Relaxed crystal structures

NiZn (P4/mmm), relaxed in r2SCAN-L:
{"group": "P4/mmm", "cell": {"a": 2.695, "c": 3.244}, "sites": [["Ni", "1a", 0, 0, 0], ["Zn", "1d", 0.5, 0.5, 0.5]]}
